Relaxed structures from a DFT study of these cases:
- tetrakis(dimethylamido)molybdenum adsorbed on a full inhibitor layer of (dimethylamino)trimethylsilane (bound by SiMe3(NMe2) + H* → SiC3H9* + C2H7N; 2.8 per nm²) on amorphous SiO2 with 4.1 OH per nm²
- the reaction O-H* + Mo(NMe2)4 → O-Mo(NMe2)3* + HNMe2 (Mo(NMe2)4 = tetrakis(dimethylamido)molybdenum) at a full inhibitor layer of (dimethylamino)trimethylsilane (bound by SiMe3(NMe2) + H* → SiC3H9* + C2H7N; 2.8 per nm²) on amorphous SiO2 with 4.1 OH per nm²
- the reaction O-[C3H9Si]* + Mo(NMe2)4 → O-Mo(NMe2)3* + [C3H9Si]NMe2 (Mo(NMe2)4 = tetrakis(dimethylamido)molybdenum) at a full inhibitor layer of (dimethylamino)trimethylsilane (bound by SiMe3(NMe2) + H* → SiC3H9* + C2H7N; 2.8 per nm²) on amorphous SiO2 with 4.1 OH per nm²
- tetrakis(dimethylamido)molybdenum adsorbed on a full inhibitor layer of (dimethylamino)trimethylsilane (bound by SiMe3(NMe2) + H* → SiC3H9* + C2H7N; 2.8 per nm²), less one molecule per cell, on amorphous SiO2 with 4.1 OH per nm²
- the reaction O-H* + Mo(NMe2)4 → O-Mo(NMe2)3* + HNMe2 (Mo(NMe2)4 = tetrakis(dimethylamido)molybdenum) at a full inhibitor layer of (dimethylamino)trimethylsilane (bound by SiMe3(NMe2) + H* → SiC3H9* + C2H7N; 2.8 per nm²), less one molecule per cell, on amorphous SiO2 with 4.1 OH per nm²
- the reaction O-[C3H9Si]* + Mo(NMe2)4 → O-Mo(NMe2)3* + [C3H9Si]NMe2 (Mo(NMe2)4 = tetrakis(dimethylamido)molybdenum) at a full inhibitor layer of (dimethylamino)trimethylsilane (bound by SiMe3(NMe2) + H* → SiC3H9* + C2H7N; 2.8 per nm²), less one molecule per cell, on amorphous SiO2 with 4.1 OH per nm²

They can include metastable forms and reference structures, such as a clean host or a free molecule. Learned potentials proposed many of the starting structures, and made any amorphous part.

A slab (C20H68MoN4O60Si33), relaxed in r2SCAN+rVV10 with the first 34 atoms held:
186
Lattice="12.0481 0 0 -0.1842 12.0409 0 0 0 30" pbc="T T F"
H 6.495 8.504 6
H 1.397 2.37 6.221
H 5.891 4.253 6.189
H 11.44 11.547 6.236
O 0.269 11.591 6.618
O 0.771 2.226 6.933
O 8.161 3.645 7.092
H 10.633 4.226 7.212
Si 6.606 3.958 7.436
Si 6.571 8.685 7.449
Si 0.771 0.764 7.654
O 7.192 10.182 7.744
H 2.94 4.14 7.884
Si 9.444 3.98 8.027
O 5.941 2.668 8.148
O 7.549 7.546 8.092
O 5.076 8.57 8.086
O 2.237 0.405 8.21
O 6.488 5.182 8.481
O 9.145 0.083 8.704
O 11.695 0.874 8.784
O 9.067 5.368 8.81
O 3.884 10.753 8.875
O 9.703 2.679 8.951
Si 7.654 6.183 8.968
Si 7.948 10.878 9.001
Si 3.326 0.06 9.346
Si 10.2 1.178 9.301
Si 4.285 9.267 9.312
O 8.806 9.659 9.647
O 2.968 8.441 9.835
O 6.863 11.426 10.101
O 5.329 9.28 10.562
O 2.308 11.819 10.685
Si 2.999 4.303 9.327
O 2.98 5.897 9.472
O 4.464 1.169 9.662
Si 5.347 2.525 9.653
O 4.369 3.756 9.982
O 1.794 3.584 10.14
O 7.308 6.457 10.517
Si 2.833 7.025 10.589
O 6.536 2.653 10.749
O 10.334 1.107 10.909
Si 9.223 9.503 11.215
O 1.395 6.781 11.314
O 10.691 10.058 11.531
O 11.744 3.273 11.554
O 4.137 7.028 11.575
O 9.033 3.2 11.738
Si 1.312 3.312 11.664
O 9.03 7.983 11.7
Si 7.114 11.487 11.718
Si 10.443 2.388 11.911
Si 7.698 7.091 11.939
Si 4.985 8.388 11.907
Si 7.59 2.481 11.958
Si 2.017 0.291 12.137
O 7.888 0.897 12.063
O 8.21 10.388 12.095
O 1.992 1.927 12.211
O 0.328 11.854 12.403
O 6.426 7.962 12.518
O 1.735 4.565 12.635
Si 1.181 6.097 12.788
O 5.921 11.217 12.782
O 4.016 9.245 12.862
Si 11.386 10.673 12.861
O 8.033 5.982 13.047
O 2.779 11.606 13.241
O 10.673 1.907 13.423
O 7.035 2.898 13.423
O 0.2 9.419 13.424
O 11.759 6.028 13.482
O 1.937 7.201 13.72
Si 3.388 10.267 13.942
O 10.334 11.37 13.905
Si 1.144 8.489 14.365
Si 5.94 11.335 14.426
Si 10.176 0.825 14.514
Si 8.36 6.178 14.633
H 1.455 2.338 14.709
H 4.216 3.737 14.73
O 6.047 0.863 14.785
O 8.616 1.176 14.804
Si 7.209 1.977 14.763
O 9.735 7.035 14.784
H 6.687 7.642 14.819
O 2.33 9.454 14.855
Si 11.262 6.545 14.97
O 4.549 10.71 14.958
H 5.153 5.204 15.058
O 7.156 10.581 15.149
H 1.092 11.564 15.105
O 7.123 6.96 15.341
O 8.663 4.795 15.37
O 0.13 7.829 15.438
C 4.561 4.41 15.52
C 1.228 2.626 15.74
H 0.621 3.531 15.704
H 7.965 4.194 15.688
O 10.915 1.038 15.917
O 6.949 2.922 16.05
H 3.676 4.875 15.964
O 11.426 5.416 16.093
H 9.575 8.97 16.137
H 2.18 2.866 16.217
C 1.089 11.689 16.187
H 10.101 10.636 16.388
H 2.13 11.695 16.514
Si 0.379 1.206 16.584
H 0.602 10.814 16.622
C 9.425 9.86 16.747
Si 7.662 10.422 16.744
H 4.31 1.351 16.829
Si 5.556 3.51 16.806
H 4.256 7.388 17.23
H 6.67 8.191 17.239
H 10.073 2.982 17.301
H 2.551 6.929 17.339
H 3.239 9.769 17.286
H 8.438 0.742 17.355
H 5.502 9.488 17.527
H 6.709 0.433 17.565
C 4.583 2.113 17.562
H 1.646 9.089 17.614
C 6.555 9.208 17.613
Si 11.101 5.225 17.716
C 7.519 12.038 17.664
H 8.891 4.182 17.794
H 6.675 5.517 17.754
H 9.714 9.62 17.774
H 9.395 7.028 17.909
C 3.441 7.177 17.938
H 3.661 2.518 17.991
C 9.903 3.824 17.972
H 1.341 4.279 17.983
C 6.178 4.627 18.15
C 2.586 9.403 18.09
H 11.018 7.646 18.251
C 0.223 1.338 18.432
H 5.131 1.633 18.375
C 10.35 6.792 18.387
H 3.717 6.299 18.523
C 0.681 4.916 18.575
H 6.805 9.209 18.678
H 7.677 11.835 18.728
H 11.648 0.518 18.8
H 11.851 2.272 18.793
H 6.879 4.094 18.797
H 5.35 4.964 18.776
H 1.2 5.859 18.762
N 3.205 8.309 18.815
H 2.373 10.237 18.764
H 1.216 1.218 18.877
H 9.951 3.459 19.002
H 0.528 4.431 19.541
H 10.162 6.679 19.459
H 4.839 10.624 19.563
H 5.959 7.346 19.739
H 4.348 0.01 20.37
C 4.602 11.056 20.537
C 6.033 7.082 20.794
Mo 3.315 8.359 20.751
H 6.383 6.042 20.858
H 11.732 8.353 20.958
H 5.544 11.204 21.088
H 0.436 6.07 21.258
H 6.805 7.713 21.262
N 3.674 10.2 21.259
N 4.739 7.234 21.437
H 0.765 9.692 21.405
N 1.642 7.792 21.561
C 0.483 8.665 21.647
H 2.132 5.755 21.684
C 1.284 6.418 21.866
H 2.833 11.728 22.45
C 3.343 10.759 22.559
H 0.059 8.659 22.662
C 4.799 6.844 22.837
H 5.053 5.779 22.934
H 0.99 6.317 22.921
H 2.676 10.085 23.099
H 4.237 10.931 23.176
H 3.831 7.007 23.314
H 5.561 7.412 23.391

A slab (C20H68MoN4O60Si33), relaxed in r2SCAN+rVV10 with the first 34 atoms held:
186
Lattice="12.0481 0 0 -0.1842 12.0409 0 0 0 30" pbc="T T F"
H 6.495 8.504 6
H 1.397 2.37 6.221
H 5.891 4.253 6.189
H 11.44 11.547 6.236
O 0.269 11.591 6.618
O 0.771 2.226 6.933
O 8.161 3.645 7.092
H 10.633 4.226 7.212
Si 6.606 3.958 7.436
Si 6.571 8.685 7.449
Si 0.771 0.764 7.654
O 7.192 10.182 7.744
H 2.94 4.14 7.884
Si 9.444 3.98 8.027
O 5.941 2.668 8.148
O 7.549 7.546 8.092
O 5.076 8.57 8.086
O 2.237 0.405 8.21
O 6.488 5.182 8.481
O 9.145 0.083 8.704
O 11.695 0.874 8.784
O 9.067 5.368 8.81
O 3.884 10.753 8.875
O 9.703 2.679 8.951
Si 7.654 6.183 8.968
Si 7.948 10.878 9.001
Si 3.326 0.06 9.346
Si 10.2 1.178 9.301
Si 4.285 9.267 9.312
O 8.806 9.659 9.647
O 2.968 8.441 9.835
O 6.863 11.426 10.101
O 5.329 9.28 10.562
O 2.308 11.819 10.685
Si 3.004 4.302 9.329
O 2.985 5.896 9.475
O 4.465 1.168 9.662
Si 5.35 2.523 9.653
O 4.375 3.755 9.984
O 1.803 3.579 10.144
O 7.302 6.453 10.516
Si 2.833 7.025 10.59
O 6.544 2.646 10.743
O 10.339 1.103 10.908
Si 9.223 9.501 11.215
O 1.394 6.778 11.311
O 10.693 10.051 11.537
O 11.751 3.268 11.555
O 4.135 7.032 11.579
O 9.044 3.198 11.727
Si 1.319 3.309 11.668
O 9.03 7.978 11.691
Si 7.116 11.487 11.719
Si 10.451 2.384 11.912
Si 7.602 2.478 11.948
Si 7.697 7.091 11.933
Si 4.984 8.392 11.909
Si 2.013 0.286 12.139
O 7.899 0.895 12.064
O 8.207 10.382 12.095
O 1.993 1.922 12.218
O 0.324 11.848 12.405
O 6.429 7.969 12.511
O 1.738 4.565 12.637
Si 1.18 6.098 12.786
O 5.922 11.228 12.784
O 4.024 9.246 12.874
Si 11.382 10.668 12.869
O 8.029 5.987 13.047
O 2.768 11.596 13.245
O 10.676 1.905 13.426
O 7.053 2.906 13.41
O 11.759 6.026 13.478
O 0.194 9.421 13.451
O 1.937 7.203 13.716
O 10.322 11.368 13.903
Si 3.387 10.266 13.953
Si 1.145 8.482 14.379
Si 5.934 11.354 14.428
Si 10.18 0.823 14.518
H 4.201 3.427 14.461
H 5.106 4.944 14.537
Si 8.346 6.248 14.627
H 6.723 7.776 14.73
O 6.052 0.885 14.781
O 8.626 1.2 14.824
Si 7.218 1.997 14.758
H 1.504 2.345 14.782
O 9.74 7.076 14.758
O 2.335 9.446 14.87
Si 11.249 6.542 14.963
O 4.543 10.734 14.962
C 4.51 4.239 15.124
O 7.146 10.602 15.158
H 1.181 11.547 15.192
O 7.126 7.097 15.282
H 3.605 4.762 15.448
O 8.607 4.895 15.43
O 0.141 7.802 15.451
H 7.916 4.257 15.685
C 1.23 2.617 15.805
H 0.596 3.503 15.754
O 10.938 1.009 15.914
O 6.929 2.973 16.018
O 11.352 5.394 16.074
H 9.532 8.979 16.208
H 2.153 2.886 16.321
C 1.112 11.663 16.273
H 10.043 10.657 16.409
Si 0.38 1.183 16.625
Si 5.473 3.623 16.591
H 0.601 10.783 16.668
H 2.133 11.663 16.663
C 9.376 9.885 16.793
Si 7.611 10.443 16.769
H 4.305 1.45 16.928
H 6.455 8.266 17.146
H 10.043 2.895 17.227
H 6.542 5.769 17.238
H 8.382 0.77 17.365
C 4.576 2.307 17.549
H 6.653 0.458 17.586
H 2.296 7.674 17.6
H 2.852 9.347 17.55
C 6.447 9.256 17.6
H 5.428 9.649 17.551
C 7.65 0.025 17.679
C 5.937 5.007 17.732
Si 10.905 5.209 17.672
H 8.98 6.778 17.73
H 8.783 3.986 17.782
H 9.669 9.683 17.827
C 9.827 3.709 17.919
H 3.662 2.715 17.99
H 5.025 5.498 18.083
H 10.491 7.629 18.057
H 1.095 4.287 18.231
C 9.947 6.702 18.235
C 2.864 8.432 18.161
H 3.896 8.09 18.251
H 5.199 1.955 18.373
C 0.187 1.344 18.466
H 6.475 4.644 18.611
C 0.454 5.076 18.63
H 1.017 6.013 18.59
H 6.704 9.147 18.658
H 7.63 11.868 18.744
H 11.573 0.559 18.844
H 11.855 2.303 18.807
H 0.31 8.294 18.841
H 1.169 1.191 18.924
H 9.934 3.325 18.937
H 0.771 10 18.877
H 4.223 11.983 19.247
H 9.754 6.632 19.311
C 0.894 9.038 19.396
N 2.291 8.636 19.481
H 0.264 4.851 19.683
H 5.382 10.795 19.877
H 6.175 6.859 20.001
H 4.449 6.495 20.173
C 4.659 11.56 20.164
H 0.466 9.13 20.398
H 2.434 0.502 20.643
H 5.386 0.332 20.67
C 5.322 6.893 20.694
N 3.643 10.989 21.034
N 5.059 8.249 21.128
Mo 3.308 9.08 21.075
H 7.085 8.826 21.29
H 5.557 6.225 21.537
C 2.703 11.999 21.484
H 1.469 6.863 21.631
C 6.169 8.784 21.901
H 3.387 0.705 22.118
H 1.904 11.537 22.066
H 5.94 9.795 22.24
C 1.527 7.28 22.639
N 2.259 8.537 22.617
H 6.397 8.165 22.78
H 0.501 7.43 23.006
H 2.001 6.535 23.295
C 2.392 9.103 23.946
H 2.962 10.033 23.9
H 1.407 9.329 24.379
H 2.903 8.417 24.639

A slab (C20H68MoN4O60Si33), relaxed in r2SCAN+rVV10 with the first 34 atoms held:
186
Lattice="12.0481 0 0 -0.1842 12.0409 0 0 0 30" pbc="T T F"
H 6.495 8.504 6
H 1.397 2.37 6.221
H 5.891 4.253 6.189
H 11.44 11.547 6.236
O 0.269 11.591 6.618
O 0.771 2.226 6.933
O 8.161 3.645 7.092
H 10.633 4.226 7.212
Si 6.606 3.958 7.436
Si 6.571 8.685 7.449
Si 0.771 0.764 7.654
O 7.192 10.182 7.744
H 2.94 4.14 7.884
Si 9.444 3.98 8.027
O 5.941 2.668 8.148
O 7.549 7.546 8.092
O 5.076 8.57 8.086
O 2.237 0.405 8.21
O 6.488 5.182 8.481
O 9.145 0.083 8.704
O 11.695 0.874 8.784
O 9.067 5.368 8.81
O 3.884 10.753 8.875
O 9.703 2.679 8.951
Si 7.654 6.183 8.968
Si 7.948 10.878 9.001
Si 3.326 0.06 9.346
Si 10.2 1.178 9.301
Si 4.285 9.267 9.312
O 8.806 9.659 9.647
O 2.968 8.441 9.835
O 6.863 11.426 10.101
O 5.329 9.28 10.562
O 2.308 11.819 10.685
Si 3.002 4.303 9.327
O 2.994 5.897 9.468
O 4.466 1.167 9.662
Si 5.349 2.523 9.653
O 4.37 3.752 9.984
O 1.794 3.59 10.141
O 7.303 6.459 10.514
Si 2.838 7.024 10.585
O 6.535 2.649 10.752
O 10.334 1.106 10.908
Si 9.219 9.503 11.215
O 1.396 6.778 11.299
O 10.684 10.065 11.533
O 11.744 3.268 11.556
O 4.137 7.03 11.577
O 9.032 3.198 11.735
Si 1.312 3.313 11.665
O 9.032 7.98 11.695
Si 7.111 11.485 11.721
Si 10.441 2.385 11.913
Si 7.703 7.086 11.934
Si 4.988 8.388 11.908
Si 7.592 2.475 11.959
Si 2.013 0.293 12.135
O 7.893 0.893 12.061
O 8.201 10.379 12.097
O 1.996 1.929 12.21
O 0.32 11.866 12.395
O 6.429 7.954 12.518
O 1.729 4.568 12.636
Si 1.176 6.101 12.773
O 5.923 11.225 12.795
O 4.026 9.246 12.87
Si 11.385 10.68 12.859
O 8.048 5.966 13.027
O 2.769 11.601 13.239
O 10.663 1.905 13.426
O 7.039 2.886 13.426
O 11.745 6.048 13.448
O 0.212 9.429 13.409
O 1.933 7.202 13.708
Si 3.384 10.268 13.944
O 10.339 11.369 13.914
Si 1.143 8.491 14.354
Si 5.93 11.336 14.441
Si 10.174 0.824 14.522
H 4.221 3.522 14.598
Si 8.367 6.163 14.615
H 1.488 2.324 14.728
H 5.161 5.017 14.702
O 6.046 0.865 14.805
O 8.612 1.16 14.816
Si 7.213 1.974 14.772
O 9.729 7.041 14.774
H 6.666 7.594 14.755
Si 11.258 6.552 14.943
O 2.331 9.448 14.857
O 4.531 10.726 14.966
H 1.02 11.555 15.066
O 7.125 10.56 15.174
C 4.566 4.305 15.279
O 7.111 6.934 15.298
O 8.689 4.789 15.361
O 0.121 7.835 15.42
H 3.681 4.833 15.646
H 0.65 3.517 15.717
H 8.002 4.182 15.691
C 1.251 2.607 15.757
O 10.912 1.054 15.924
O 11.442 5.409 16.049
O 6.964 2.934 16.052
C 1.054 11.661 16.149
H 2.197 2.84 16.248
H 9.596 9.046 16.156
H 2.105 11.632 16.441
H 10.024 10.73 16.467
Si 0.38 1.191 16.583
H 0.559 10.789 16.582
Si 5.551 3.608 16.695
C 9.389 9.906 16.793
Si 7.598 10.378 16.778
H 4.296 1.476 16.96
H 6.592 8.123 17.122
H 3.168 8.896 17.304
H 8.245 0.72 17.4
H 10.079 3.095 17.424
H 6.786 5.64 17.397
H 6.533 0.319 17.61
C 4.601 2.297 17.613
C 6.544 9.093 17.616
Si 11.214 5.304 17.696
H 5.498 9.398 17.681
C 7.366 11.978 17.709
H 9.682 9.65 17.815
H 8.967 4.364 17.917
C 6.111 4.927 17.872
H 9.597 7.17 17.863
H 1.58 9.341 17.932
H 4.073 11.065 17.94
H 3.7 2.738 18.05
C 9.972 3.97 18.069
H 1.552 5.74 18.112
H 11.243 7.751 18.143
H 1.243 4.003 18.181
H 5.243 5.491 18.22
C 2.553 8.914 18.214
C 10.554 6.925 18.331
C 0.225 1.312 18.434
H 5.191 1.884 18.434
C 0.842 4.981 18.451
H 2.391 7.886 18.545
H 6.906 8.963 18.641
H 6.605 4.501 18.748
H 2.565 11.609 18.681
H 11.754 0.424 18.808
H 11.74 2.19 18.79
H 7.535 11.783 18.773
H 1.223 1.319 18.883
C 3.485 11.039 18.869
H 10.047 3.644 19.11
N 3.207 9.67 19.272
H 10.384 6.864 19.41
H 0.795 5.036 19.542
H 4.053 11.552 19.648
H 4.525 7.092 19.709
H 3.605 5.604 20.02
C 4.101 6.464 20.496
H 11.504 9.483 20.49
H 5.785 9.986 20.649
H 0.296 7.987 20.945
H 4.929 6.066 21.102
Mo 2.989 9.163 21.128
N 3.16 7.236 21.285
C 0.019 8.984 21.294
H 0.299 11.621 21.35
N 1.212 9.727 21.668
C 5.731 10.183 21.722
H 6.105 11.202 21.9
H 2.079 5.583 22.032
H 11.382 8.872 22.147
C 0.885 11.073 22.104
H 6.416 9.493 22.237
N 4.358 10.048 22.183
H 1.799 11.634 22.305
C 2.628 6.465 22.395
H 1.937 7.076 22.978
H 0.288 11.053 23.027
H 3.422 6.1 23.064
C 4.252 10.293 23.611
H 3.222 10.149 23.941
H 4.548 11.323 23.857
H 4.9 9.622 24.194

A slab (C12H44O60Si33), relaxed in r2SCAN+rVV10 with the first 34 atoms held:
149
Lattice="12.0481 0 0 -0.1842 12.0409 0 0 0 27.5" pbc="T T F"
H 6.495 8.504 6
H 1.397 2.37 6.221
H 5.891 4.253 6.189
H 11.44 11.547 6.235
O 0.269 11.591 6.618
O 0.771 2.226 6.933
O 8.161 3.645 7.092
H 10.633 4.226 7.212
Si 6.606 3.958 7.436
Si 6.571 8.685 7.449
Si 0.771 0.764 7.654
O 7.192 10.182 7.743
H 2.94 4.14 7.884
Si 9.444 3.98 8.027
O 5.941 2.668 8.148
O 7.549 7.546 8.092
O 5.076 8.57 8.086
O 2.237 0.405 8.21
O 6.488 5.182 8.481
O 9.145 0.083 8.704
O 11.695 0.874 8.784
O 9.067 5.368 8.81
O 3.884 10.753 8.875
O 9.703 2.679 8.951
Si 7.654 6.183 8.968
Si 7.948 10.878 9
Si 3.326 0.06 9.347
Si 10.2 1.178 9.301
Si 4.285 9.267 9.312
O 8.806 9.659 9.647
O 2.968 8.441 9.835
O 6.863 11.426 10.101
O 5.329 9.28 10.562
O 2.308 11.819 10.685
Si 3.005 4.301 9.327
O 3.005 5.895 9.463
O 4.468 1.165 9.662
Si 5.351 2.521 9.654
O 4.372 3.749 9.987
O 1.796 3.59 10.141
O 7.299 6.454 10.516
Si 2.841 7.021 10.579
O 6.542 2.648 10.749
O 10.332 1.102 10.909
Si 9.212 9.498 11.218
O 1.396 6.771 11.284
O 10.682 10.044 11.54
O 11.746 3.26 11.558
O 4.133 7.031 11.579
O 9.041 3.196 11.739
Si 1.314 3.308 11.665
O 9.019 7.976 11.698
Si 7.11 11.49 11.718
Si 10.446 2.377 11.918
Si 7.689 7.085 11.938
Si 4.981 8.392 11.909
Si 7.597 2.479 11.958
Si 2 0.287 12.133
O 7.894 0.895 12.068
O 8.195 10.381 12.097
O 1.993 1.923 12.209
O 0.303 11.864 12.381
O 6.421 7.961 12.519
O 1.73 4.565 12.634
Si 1.175 6.099 12.757
O 5.905 11.238 12.773
O 4.017 9.252 12.867
Si 11.381 10.673 12.859
O 8.018 5.973 13.046
O 2.731 11.589 13.255
O 10.671 1.895 13.433
O 7.048 2.905 13.422
O 11.738 6.051 13.415
O 0.221 9.438 13.424
O 1.931 7.198 13.694
Si 3.372 10.263 13.95
O 10.328 11.359 13.91
Si 1.146 8.48 14.357
Si 5.916 11.359 14.416
Si 10.173 0.813 14.525
H 4.214 3.512 14.595
Si 8.348 6.199 14.628
H 1.515 2.114 14.734
H 5.11 5.03 14.737
O 6.041 0.887 14.783
O 8.616 1.181 14.819
Si 7.214 1.99 14.767
O 9.732 7.044 14.757
H 6.689 7.681 14.763
Si 11.253 6.535 14.915
O 2.34 9.425 14.872
O 4.524 10.745 14.954
O 7.122 10.592 15.139
C 4.532 4.289 15.296
O 7.122 7.018 15.311
H 0.998 11.304 15.321
O 8.643 4.837 15.406
O 0.122 7.807 15.412
H 0.717 3.371 15.673
H 7.955 4.215 15.703
H 3.63 4.784 15.667
C 1.292 2.446 15.751
O 10.913 1 15.932
O 6.95 2.946 16.048
O 11.43 5.365 15.993
H 2.246 2.672 16.228
H 9.444 8.904 16.196
H 9.982 10.568 16.419
C 0.998 11.52 16.387
Si 0.361 1.109 16.646
Si 5.53 3.594 16.703
H 2.04 11.509 16.716
C 9.299 9.803 16.793
Si 7.551 10.405 16.754
H 0.476 10.701 16.89
H 4.341 1.423 16.968
H 6.388 8.236 17.146
H 8.389 0.707 17.357
H 10.101 3.005 17.355
H 6.663 5.688 17.396
H 5.322 9.613 17.457
H 6.65 0.454 17.562
C 4.609 2.259 17.618
Si 11.189 5.242 17.638
C 6.345 9.241 17.564
C 7.446 12.029 17.667
H 9.586 9.58 17.824
H 8.969 4.253 17.855
C 6.074 4.913 17.89
H 9.489 7.03 17.87
H 3.688 2.674 18.037
C 9.98 3.874 18.004
H 1.334 4.102 17.978
H 11.116 7.69 18.067
H 1.457 5.851 18.177
H 5.198 5.398 18.329
C 10.478 6.833 18.291
C 0.83 4.979 18.386
C 0.171 1.367 18.479
H 5.199 1.874 18.452
H 6.563 9.173 18.633
H 6.664 4.49 18.707
H 7.594 11.829 18.733
H 11.941 2.373 18.78
H 11.469 0.675 18.872
H 1.123 1.123 18.959
H 10.063 3.541 19.041
H 10.365 6.77 19.377
H 0.774 4.862 19.471

A slab (C12H44O60Si33), relaxed in r2SCAN+rVV10 with the first 34 atoms held:
149
Lattice="12.0481 0 0 -0.1842 12.0409 0 0 0 27.5" pbc="T T F"
H 6.495 8.504 6
H 1.397 2.37 6.221
H 5.891 4.253 6.189
H 11.44 11.547 6.235
O 0.269 11.591 6.618
O 0.771 2.226 6.933
O 8.161 3.645 7.092
H 10.633 4.226 7.212
Si 6.606 3.958 7.436
Si 6.571 8.685 7.449
Si 0.771 0.764 7.654
O 7.192 10.182 7.743
H 2.94 4.14 7.884
Si 9.444 3.98 8.027
O 5.941 2.668 8.148
O 7.549 7.546 8.092
O 5.076 8.57 8.086
O 2.237 0.405 8.21
O 6.488 5.182 8.481
O 9.145 0.083 8.704
O 11.695 0.874 8.784
O 9.067 5.368 8.81
O 3.884 10.753 8.875
O 9.703 2.679 8.951
Si 7.654 6.183 8.968
Si 7.948 10.878 9
Si 3.326 0.06 9.347
Si 10.2 1.178 9.301
Si 4.285 9.267 9.312
O 8.806 9.659 9.647
O 2.968 8.441 9.835
O 6.863 11.426 10.101
O 5.329 9.28 10.562
O 2.308 11.819 10.685
Si 3.016 4.308 9.335
O 3.006 5.901 9.49
O 4.471 1.166 9.665
Si 5.363 2.517 9.661
O 4.384 3.748 9.99
O 1.804 3.613 10.16
O 7.337 6.457 10.529
Si 2.843 7.033 10.603
O 6.565 2.636 10.759
O 10.341 1.075 10.902
Si 9.212 9.488 11.209
O 1.409 6.792 11.336
O 10.693 10.055 11.432
O 11.77 3.243 11.59
O 4.129 7.05 11.605
Si 1.34 3.332 11.689
O 9.041 7.977 11.731
Si 7.113 11.479 11.711
O 9.086 3.164 11.797
Si 10.495 2.318 11.926
Si 4.987 8.408 11.928
Si 7.616 2.449 11.975
Si 7.699 7.091 11.971
Si 2.009 0.32 12.125
O 7.928 0.872 12.071
O 8.189 10.363 12.088
O 2.032 1.952 12.219
O 0.297 11.922 12.334
O 6.426 7.961 12.516
O 1.747 4.587 12.665
Si 11.403 10.681 12.741
O 5.876 11.268 12.73
Si 1.204 6.125 12.816
O 4.007 9.274 12.881
O 8.037 5.97 13.065
O 0.316 9.468 13.224
O 2.742 11.645 13.25
O 10.705 1.821 13.434
O 7.1 2.882 13.446
O 11.783 6.049 13.512
H 9.488 3.841 13.651
O 1.938 7.247 13.755
O 10.29 11.274 13.777
Si 3.375 10.319 13.945
Si 1.138 8.58 14.296
H 4.29 3.036 14.45
Si 5.936 11.357 14.375
Si 10.203 0.694 14.489
O 9.419 4.228 14.529
Si 8.65 5.661 14.536
H 4.888 4.685 14.688
O 6.129 0.87 14.785
Si 7.293 1.988 14.813
O 8.688 1.158 14.875
O 9.745 6.798 14.944
O 2.279 9.56 14.875
O 4.534 10.789 14.945
Si 11.341 6.584 15.014
O 7.151 10.528 14.995
H 1.557 2.028 15.188
C 4.398 3.841 15.182
O 0.011 8.031 15.31
H 3.39 4.152 15.463
O 7.512 5.634 15.674
O 11.05 0.664 15.827
H 0.52 3.304 15.845
H 9.587 8.957 15.92
H 7.367 4.725 15.985
C 1.133 2.44 16.11
O 6.945 2.921 16.094
O 11.837 5.647 16.23
H 6.545 7.723 16.188
H 1.549 11.321 16.501
H 2.832 5.988 16.574
Si 7.448 10.01 16.559
H 9.854 10.55 16.635
H 1.97 2.788 16.715
Si 5.383 3.285 16.66
C 9.253 9.641 16.698
H 4.4 0.993 16.842
H 2.358 7.668 16.817
H 5.31 8.823 16.825
Si 0.123 1.119 16.942
C 6.364 8.538 16.89
C 2.318 6.669 17.255
C 0.986 11.682 17.364
H 7.693 0.273 17.513
C 4.618 1.823 17.516
H 5.824 5.604 17.492
Si 0.576 6.121 17.637
H 9.453 9.174 17.665
H 0.368 10.857 17.726
C 6.995 11.377 17.742
H 5.921 11.562 17.732
C 5.595 4.632 17.928
H 6.544 8.145 17.895
H 11.649 8.396 17.851
H 3.681 2.14 17.981
H 1.708 11.926 18.148
H 10.521 2.47 18.205
H 2.899 6.704 18.181
H 5.267 1.462 18.317
C 11.182 1.631 18.434
H 1.159 3.825 18.437
H 4.668 4.729 18.501
C 11.675 7.493 18.461
H 6.391 4.375 18.632
H 10.555 0.784 18.727
H 10.644 7.191 18.666
C 0.618 4.689 18.819
H 7.269 11.089 18.762
H 11.66 4.365 19.088
H 11.799 1.902 19.291
H 0.094 7.743 19.418
H 1.115 5.016 19.737
